Relaxed point defects in KScTe2 (I4/mcm)

Each is one defect in a periodic cell, named by the atoms that it adds and removes. Nearby atoms may have rearranged, and its site needn't be the most stable one. Unless it was free, the lattice is the bulk crystal's, which may come from another functional.

One Te vacancy (K12Sc12Te23, charge +2), relaxed in r2SCAN:
47
Lattice="8.7402 -8.7402 0 4.3701 -4.3701 11.2607 -4.3701 -13.1103 3.7536" pbc="T T T"
K 8.905 -8.912 1.835
Sc 4.506 -8.605 1.803
K 4.194 -4.196 1.834
Sc -0.042 -4.42 1.862
Te 7.243 -11.647 3.747
Te -1.426 -11.537 3.742
Te 3.071 -10.04 3.744
Te 6 -7.103 3.745
Te 2.819 -19.034 3.751
Te 1.575 -14.542 3.773
Te 1.455 -5.869 3.759
Sc 0.073 -13.021 5.597
Sc 8.815 -13.022 5.59
K 4.381 -13.001 5.669
K 0.104 -8.72 5.662
Sc 4.505 -8.617 5.685
Sc 3.491 -18.358 6.341
Te 1.595 -11.518 7.446
Te -1.401 -14.506 7.498
Te 7.345 -14.512 7.452
Te 10.324 -11.536 7.53
Te 5.902 -10.174 7.53
Te 2.926 -7.214 7.511
Te 5.879 -18.944 7.553
Te 2.905 -15.972 7.555
Sc 0.13 -12.995 9.309
K 4.456 -21.789 9.38
K 0.051 -17.406 9.38
K 8.737 -17.426 9.386
K 4.444 -13.098 9.384
Sc 8.793 -13.077 9.414
Sc 4.263 -8.833 9.399
K 8.572 -8.608 9.419
K 4.524 -4.551 9.41
Sc 4.453 -17.392 9.477
Te 7.236 -20.379 11.208
Te 1.48 -14.627 11.206
Te 10.264 -14.596 11.248
Te 7.269 -11.594 11.236
Te 5.791 -7.327 11.228
Te 2.95 -18.916 11.28
Te 5.933 -15.921 11.315
Te 2.803 -10.317 11.336
Sc 7.828 -22.773 12.403
K 8.709 -17.399 13.114
K 4.463 -13.153 13.106
Sc 4.437 -17.438 13.174

One interstitial Sc atom (K12Sc13Te24, charge +3), relaxed in r2SCAN:
49
Lattice="8.7402 -8.7402 0 4.3701 -4.3701 11.2607 -4.3701 -13.1103 3.7536" pbc="T T T"
Sc 4.349 -8.687 1.879
Sc -0.789 -5.168 2.02
Sc 1.344 -2.988 2.914
Te 6.251 -15.604 3.646
Te 1.465 -14.593 3.742
Te -1.511 -11.629 3.73
Te 7.381 -11.544 3.682
Te 2.883 -10.199 3.719
Te 1.559 -5.675 3.721
Te 3.27 -18.534 3.771
Te 5.83 -7.234 3.792
Sc 0.104 -12.972 5.548
K 4.218 -21.357 5.556
K 0.445 -17.579 5.562
K 4.307 -12.994 5.59
K 0.105 -8.772 5.592
Sc 4.351 -8.746 5.641
Sc 4.737 -17.094 5.721
Sc 8.562 -13.236 5.746
Te 1.632 -11.462 7.339
Te 5.887 -18.906 7.504
Te 2.914 -15.946 7.495
Te 7.078 -14.729 7.522
Te 10.07 -11.73 7.487
Te 5.85 -10.242 7.51
Te 2.827 -7.257 7.497
Te -1.241 -14.314 7.696
K 8.596 -17.401 9.327
K 4.396 -13.226 9.329
Sc 4.068 -9.01 9.26
Sc 4.264 -17.552 9.388
Sc 8.595 -13.199 9.423
K 8.772 -8.786 9.396
K 4.287 -4.292 9.39
K 4.379 -21.752 9.46
K 0.063 -17.432 9.459
Sc 0.38 -12.683 9.57
Te 2.428 -10.621 10.978
Te 5.785 -16.033 11.189
Te 7.191 -20.337 11.27
Te 2.802 -19.011 11.333
Te 1.464 -14.61 11.277
Te 10.201 -14.556 11.276
Te 7.21 -11.598 11.268
Te 5.354 -7.738 11.504
Sc 9.006 -21.53 13.043
K 8.459 -17.326 13.037
K 4.468 -13.401 13.045
Sc 4.337 -17.502 13.113

One interstitial Sc atom (K12Sc13Te24, charge +2, atomic moments summing to 0.8 μB), loosely relaxed in r2SCAN:
49
Lattice="8.7402 -8.7402 0 4.3701 -4.3701 11.2607 -4.3701 -13.1103 3.7536" pbc="T T T"
Sc 4.372 -8.68 1.891
Sc -0.693 -5.039 1.975
Sc 1.308 -3.031 2.91
Te 6.187 -15.622 3.6
Te 1.446 -14.598 3.732
Te -1.513 -11.637 3.727
Te 7.354 -11.528 3.749
Te 2.884 -10.186 3.707
Te 3.209 -18.611 3.78
Te 5.852 -7.22 3.797
Te 1.552 -5.717 3.77
K 4.232 -21.425 5.577
K 0.386 -17.577 5.573
Sc 0.047 -13.033 5.576
K 4.324 -12.99 5.572
K 0.097 -8.756 5.571
Sc 4.357 -8.739 5.644
Sc 4.713 -17.113 5.667
Sc 8.595 -13.205 5.754
Te 1.597 -11.482 7.282
Te 5.877 -18.889 7.49
Te 2.92 -15.955 7.478
Te 7.105 -14.715 7.521
Te 10.103 -11.712 7.534
Te 5.824 -10.242 7.521
Te 2.841 -7.261 7.509
Te -1.264 -14.339 7.744
K 8.609 -17.409 9.327
K 4.397 -13.215 9.322
Sc 4.114 -8.96 9.332
Sc 4.274 -17.537 9.385
Sc 8.622 -13.205 9.423
K 8.741 -8.782 9.399
K 4.304 -4.337 9.398
K 4.372 -21.78 9.456
K 0.036 -17.443 9.454
Sc 0.4 -12.669 9.56
Te 2.456 -10.61 10.927
Te 5.791 -16.022 11.203
Te 7.19 -20.342 11.256
Te 2.807 -19.009 11.314
Te 1.453 -14.606 11.283
Te 10.209 -14.565 11.291
Te 7.236 -11.606 11.269
Te 5.448 -7.629 11.437
K 8.495 -17.358 13.05
K 4.439 -13.33 13.045
Sc 8.948 -21.573 13.067
Sc 4.331 -17.498 13.106

Te in place of one K atom (K11Sc12Te25, charge +1), relaxed in r2SCAN:
48
Lattice="8.7402 -8.7402 0 4.3701 -4.3701 11.2607 -4.3701 -13.1103 3.7536" pbc="T T T"
Sc 4.545 -8.847 1.745
Sc 0.082 -4.352 1.746
Te 8.717 -8.796 3.179
Te 7.286 -11.44 3.519
Te -1.469 -11.337 3.582
Te 2.969 -10.218 3.633
Te 2.831 -18.894 3.706
Te 5.812 -15.933 3.682
Te 6.06 -7.342 3.664
Te 1.33 -14.465 3.771
Te 1.476 -5.723 3.773
Sc 4.434 -17.558 5.532
Sc -0.255 -12.955 5.517
K 0.137 -8.628 5.493
K 4.184 -13.215 5.582
Sc 8.707 -12.927 5.589
Sc 4.522 -8.904 5.556
K 0.027 -17.477 5.714
K 4.329 -4.39 5.852
Te 7.278 -14.607 7.328
Te 5.818 -19.185 7.446
Te 2.906 -16.115 7.419
Te -1.695 -14.555 7.414
Te 1.377 -11.666 7.41
Te 3.015 -7.39 7.356
Te 10.259 -11.652 7.538
Te 5.905 -10.423 7.47
Sc 4.297 -17.6 9.342
K 8.794 -17.529 9.251
K 4.317 -13.186 9.298
Sc 8.677 -13.165 9.31
Sc -0.126 -13.048 9.334
Sc 4.488 -8.786 9.295
K 4.374 -4.393 10.033
K 4.373 -21.768 10.121
Te 5.842 -16.032 11.073
Te 10.15 -14.777 11.054
Te 1.436 -14.548 11.093
Te 2.959 -10.224 11.169
Te 6.003 -7.339 11.176
Te 7.289 -20.284 11.295
Te 2.791 -18.901 11.317
Te 7.334 -11.675 11.291
K 8.687 -17.494 13.043
K 4.452 -13.014 13.03
Sc 8.768 -21.88 13.081
Sc 4.35 -17.346 13.071
K 4.444 -21.849 13.385

Te in place of one Sc atom (K12Sc11Te25, charge -1), relaxed in r2SCAN:
48
Lattice="8.7402 -8.7402 0 4.3701 -4.3701 11.2607 -4.3701 -13.1103 3.7536" pbc="T T T"
Sc 4.352 -8.731 1.91
K 4.294 -4.367 1.942
K 8.717 -8.814 1.993
Sc -0.482 -4.84 2.017
Te 6.313 -15.53 3.277
Te 2.821 -10.283 3.664
Te 1.426 -14.637 3.813
Te -1.612 -11.595 3.791
Te 7.231 -11.598 3.799
Te 1.506 -5.86 3.798
Te 5.781 -7.344 3.874
K 4.408 -13.494 5.536
Sc 8.655 -13.186 5.619
Sc -0.048 -13.074 5.633
K -0.374 -8.675 5.577
Sc 4.242 -8.899 5.676
K 8.737 -8.846 5.731
K 4.28 -4.411 5.702
Te 4.203 -17.985 5.949
Te 1.609 -11.553 7.256
Te 10.174 -11.691 7.476
Te 5.874 -10.231 7.529
Te 2.878 -7.249 7.493
Te 7.203 -14.64 7.574
Te -1.348 -14.497 7.638
Te 2.853 -16.146 7.693
Te 6.056 -19.099 7.996
K 8.816 -17.34 9.34
K 4.444 -13.078 9.294
Sc 8.721 -13.11 9.394
Sc 0.18 -12.827 9.357
Sc 4.381 -8.71 9.397
K 8.693 -8.721 9.436
Sc 4.327 -17.614 9.589
Te 2.723 -10.366 10.859
Te 1.558 -14.562 11.097
Te 7.258 -20.365 11.281
Te 5.812 -16.019 11.328
Te 10.224 -14.56 11.282
Te 7.254 -11.619 11.276
Te 2.804 -19.001 11.5
Te 5.589 -7.49 11.575
Sc 9.038 -21.641 13.05
K 8.629 -17.405 13.052
K 4.467 -13.188 13.052
K -0.056 -17.417 13.188
Sc 4.343 -17.451 13.258
Te 7.27 -23.108 14.599

K in place of one Te atom (K13Sc12Te23, charge +1), relaxed in r2SCAN:
48
Lattice="8.7402 -8.7402 0 4.3701 -4.3701 11.2607 -4.3701 -13.1103 3.7536" pbc="T T T"
Sc 4.513 -8.593 1.823
K 8.772 -8.776 1.876
Sc 0.107 -4.28 1.87
Te 7.183 -11.708 3.739
Te -1.437 -11.583 3.745
Te 3.015 -10.094 3.713
Te 2.657 -19.203 3.802
K 6.59 -15.26 3.757
Te 1.525 -14.538 3.774
Te 5.951 -7.156 3.796
Te 1.41 -5.934 3.752
Sc 4.211 -17.681 5.556
K -0.012 -17.443 5.633
Sc 8.863 -12.987 5.62
Sc -0.049 -13.134 5.656
K 4.189 -12.876 5.739
K 0.233 -8.914 5.736
Sc 4.463 -8.65 5.653
Te 7.285 -14.576 7.316
Te 5.905 -18.944 7.448
Te 2.938 -15.964 7.42
Te -1.545 -14.663 7.525
Te 2.89 -7.256 7.53
Te 1.415 -11.684 7.602
Te 10.28 -11.576 7.56
Te 5.83 -10.212 7.556
Sc 4.333 -17.522 9.303
Sc 8.727 -13.146 9.334
K 4.41 -21.795 9.398
K 8.691 -17.523 9.388
K 0.071 -17.438 9.4
K 4.319 -13.153 9.382
Sc 4.299 -8.775 9.428
K 8.68 -8.727 9.373
K 4.393 -4.406 9.371
Sc -0.078 -13.173 9.472
Te 5.82 -16.021 11.162
Te 10.207 -14.617 11.222
Te 7.24 -11.654 11.203
Te 5.877 -7.221 11.187
Te 7.259 -20.352 11.34
Te 2.879 -18.969 11.25
Te 1.48 -14.559 11.35
Te 2.878 -10.23 11.445
K 8.568 -17.259 13.025
K 4.588 -13.284 13.024
Sc 4.376 -17.488 13.111
Sc 8.514 -22.05 13.242

K in place of one Te atom (K13Sc12Te23, charge +3), relaxed in r2SCAN:
48
Lattice="8.7402 -8.7402 0 4.3701 -4.3701 11.2607 -4.3701 -13.1103 3.7536" pbc="T T T"
K 4.319 -12.718 1.821
K 0.323 -8.815 1.824
Sc 4.511 -8.575 1.808
Sc -0.086 -4.486 1.861
K 5.311 -16.327 2.943
Te 2.981 -18.887 3.704
Te 7.196 -11.716 3.734
Te 6.009 -7.099 3.744
Te 1.425 -5.934 3.738
Te 1.688 -14.459 3.801
Te -1.328 -11.492 3.78
Te 3.093 -10 3.774
K 4.623 -22.073 5.627
K -0.203 -17.229 5.618
Sc 8.714 -13.158 5.562
Sc 0.196 -12.936 5.662
K 4.387 -12.869 5.735
K 0.203 -8.735 5.722
Sc 4.522 -8.571 5.718
Sc 3.487 -18.377 6.37
Te 7.222 -14.637 7.401
Te 2.916 -15.97 7.546
Te 10.179 -11.686 7.492
Te 1.694 -11.416 7.536
Te 5.904 -10.155 7.547
Te 2.931 -7.187 7.546
Te 5.882 -18.958 7.566
Te -1.28 -14.406 7.571
K 4.455 -21.8 9.4
K 0.065 -17.386 9.4
K 8.702 -17.436 9.404
Sc 8.669 -13.211 9.396
K 4.432 -13.138 9.402
Sc 0.223 -12.892 9.406
Sc 4.148 -8.94 9.386
K 8.542 -8.572 9.45
Sc 4.478 -17.369 9.468
Te 10.3 -14.525 11.242
Te 7.307 -11.575 11.206
Te 5.707 -7.424 11.205
Te 7.227 -20.412 11.316
Te 3 -18.869 11.311
Te 5.974 -15.877 11.283
Te 1.462 -14.605 11.319
Te 2.689 -10.404 11.416
Sc 7.653 -22.958 12.252
K 0.21 -17.689 13.208
Sc 4.513 -17.393 13.183

Sc in place of one Te atom (K12Sc13Te23, charge +1, atomic moments summing to 1.4 μB), loosely relaxed in r2SCAN:
48
Lattice="8.7402 -8.7402 0 4.3701 -4.3701 11.2607 -4.3701 -13.1103 3.7536" pbc="T T T"
Sc 4.318 -8.778 1.838
Sc 0.227 -4.157 1.943
Te 3.442 -18.421 3.747
Sc 7.135 -14.722 3.735
Te 1.445 -14.58 3.742
Te -1.474 -11.674 3.711
Te 5.808 -7.297 3.73
Te 7.06 -11.762 3.757
Te 2.897 -10.216 3.801
Te 1.355 -6.06 3.768
K 4.268 -21.501 5.535
K 0.368 -17.567 5.538
Sc 4.934 -16.944 5.628
Sc -0.199 -13.29 5.622
Sc 8.897 -12.956 5.593
K 8.653 -8.74 5.642
K 4.38 -4.452 5.641
K 4.064 -12.931 5.708
K 0.187 -9.045 5.709
Sc 4.372 -8.745 5.718
Te 7.065 -14.813 6.824
Te 2.942 -15.972 7.445
Te 5.896 -18.927 7.451
Te -1.751 -14.858 7.486
Te 1.255 -11.861 7.585
Te 5.688 -10.33 7.633
Te 2.781 -7.419 7.628
Te 10.137 -11.71 7.763
Sc 8.467 -13.39 9.24
Sc 4.314 -17.546 9.294
K 8.643 -17.709 9.412
Sc -0.239 -13.341 9.445
K 4.139 -13.218 9.417
K 8.787 -8.822 9.393
K 4.305 -4.317 9.39
Sc 4.157 -8.947 9.599
Te 5.843 -7.279 11.039
Te 5.812 -16.04 11.146
Te 2.836 -19.022 11.19
Te 10.114 -14.646 11.184
Te 7.192 -11.741 11.172
Te 7.25 -20.389 11.284
Te 1.432 -14.591 11.297
Te 2.732 -10.376 11.903
Sc 9.241 -21.322 13.104
Sc 4.326 -17.552 13.067
K 8.489 -17.287 13.084
K 4.546 -13.381 13.083

Sc in place of one Te atom (K12Sc13Te23, charge +2, atomic moments summing to 0.7 μB), loosely relaxed in r2SCAN:
48
Lattice="8.7402 -8.7402 0 4.3701 -4.3701 11.2607 -4.3701 -13.1103 3.7536" pbc="T T T"
Sc 4.324 -8.769 1.851
Sc 0.257 -4.133 1.908
Sc 7.134 -14.725 3.723
Te 1.435 -14.576 3.737
Te -1.469 -11.684 3.706
Te 5.81 -7.294 3.739
Te 3.425 -18.436 3.752
Te 7.1 -11.795 3.76
Te 2.901 -10.215 3.796
Te 1.326 -6.02 3.776
K 4.269 -21.474 5.532
K 0.388 -17.561 5.539
Sc 4.916 -16.959 5.625
Sc -0.215 -13.307 5.623
K 8.668 -8.697 5.646
K 4.426 -4.439 5.648
K 4.024 -12.937 5.712
Sc 8.908 -12.943 5.655
K 0.182 -9.084 5.711
Sc 4.372 -8.747 5.71
Te 7.072 -14.804 6.776
Te 5.894 -18.92 7.444
Te 2.948 -15.972 7.437
Te -1.782 -14.892 7.484
Te 1.237 -11.876 7.591
Te 5.694 -10.342 7.619
Te 2.773 -7.41 7.614
Te 10.115 -11.727 7.821
Sc 4.317 -17.541 9.293
Sc 8.453 -13.409 9.33
K 8.635 -17.729 9.408
Sc -0.257 -13.36 9.44
K 4.119 -13.226 9.413
K 8.797 -8.797 9.395
Sc 4.156 -8.949 9.532
Te 5.833 -7.287 10.999
Te 5.843 -16.012 11.105
Te 2.849 -19.007 11.2
Te 10.137 -14.646 11.212
Te 7.192 -11.721 11.194
Te 7.249 -20.398 11.285
Te 1.424 -14.594 11.294
Te 2.76 -10.344 11.935
Sc 4.355 -17.524 13.049
Sc 9.213 -21.355 13.1
K -0.042 -17.419 13.145
K 8.46 -17.293 13.077
K 4.545 -13.407 13.075

Sc in place of one K atom (K11Sc13Te24, charge +2), relaxed in r2SCAN:
48
Lattice="8.7402 -8.7402 0 4.3701 -4.3701 11.2607 -4.3701 -13.1103 3.7536" pbc="T T T"
K 4.328 -13.157 1.898
Sc 4.449 -8.792 1.875
Sc 8.654 -8.796 1.93
Sc -0.005 -4.239 1.862
Te 6.206 -7.453 3.623
Te 5.802 -16.037 3.725
Te -1.734 -11.672 3.75
Te 7.346 -11.328 3.675
Te 1.472 -5.736 3.731
Te 1.358 -14.575 3.804
Te 2.923 -10.196 3.773
Te 3.047 -19.316 3.862
K 4.39 -4.392 5.549
Sc 4.42 -17.601 5.613
K 0.03 -17.5 5.633
Sc -0.183 -13.071 5.621
Sc 8.794 -12.934 5.607
Sc 4.545 -8.796 5.605
K 0.05 -8.682 5.579
K 4.252 -13.177 5.662
K 8.727 -8.733 5.881
Te 5.73 -19.288 7.437
Te -1.906 -14.442 7.383
Te 2.941 -7.271 7.361
Te 2.922 -16.118 7.475
Te 7.407 -14.507 7.496
Te 1.364 -11.72 7.533
Te 10.34 -11.524 7.492
Te 5.863 -10.214 7.624
Sc 4.334 -17.648 9.365
K 8.791 -17.536 9.365
Sc -0.206 -13.148 9.367
K 4.405 -13.141 9.372
Sc 8.924 -13.055 9.383
Sc 4.405 -8.541 9.38
Te 1.475 -14.572 11.134
Te 5.801 -16.122 11.229
Te 2.978 -10.119 11.215
Te 2.807 -19.056 11.269
Te 10.522 -14.477 11.329
Te 7.366 -11.655 11.264
Te 7.272 -20.403 11.38
Te 5.681 -6.846 11.378
K 0.027 -17.454 12.917
Sc 4.254 -17.517 13.141
K 4.39 -13.033 13.089
Sc 8.762 -22.021 13.151
K 4.393 -21.855 13.237

Sc in place of one K atom (K11Sc13Te24, charge +1, atomic moments summing to 0.8 μB), loosely relaxed in r2SCAN:
48
Lattice="8.7402 -8.7402 0 4.3701 -4.3701 11.2607 -4.3701 -13.1103 3.7536" pbc="T T T"
K 4.353 -13.145 1.888
Sc 4.443 -8.772 1.878
Sc 8.596 -8.838 1.939
Sc -0.002 -4.248 1.861
Te 5.812 -16.03 3.735
Te -1.623 -11.603 3.715
Te 7.301 -11.422 3.704
Te 6.111 -7.389 3.661
Te 1.465 -5.753 3.733
Te 2.985 -19.224 3.832
Te 1.377 -14.572 3.797
Te 2.918 -10.206 3.762
Sc 4.415 -17.602 5.614
K 0.016 -17.487 5.63
K 4.278 -13.176 5.648
Sc -0.175 -13.075 5.614
Sc 8.778 -12.963 5.614
Sc 4.511 -8.785 5.599
K 0.04 -8.702 5.584
Te -1.792 -14.508 7.417
Te 2.939 -7.274 7.392
Te 5.794 -19.201 7.461
Te 2.921 -16.105 7.475
Te 7.373 -14.533 7.492
Te 1.387 -11.704 7.515
Te 10.315 -11.55 7.502
Te 5.857 -10.212 7.604
K 0.024 -17.5 9.326
Sc 4.357 -17.619 9.359
K 8.779 -17.525 9.364
Sc -0.159 -13.152 9.357
K 4.395 -13.128 9.37
Sc 8.884 -13.077 9.384
Sc 4.408 -8.579 9.395
K 4.371 -21.847 9.516
Te 5.831 -16.093 11.222
Te 1.47 -14.574 11.166
Te 2.956 -10.138 11.228
Te 2.839 -19.024 11.268
Te 10.427 -14.526 11.307
Te 7.344 -11.652 11.26
Te 7.277 -20.399 11.352
Te 5.745 -6.944 11.351
K 0.021 -17.456 13.035
Sc 4.293 -17.488 13.138
K 4.387 -13.047 13.104
Sc 8.744 -21.989 13.162
K 4.386 -21.847 13.197
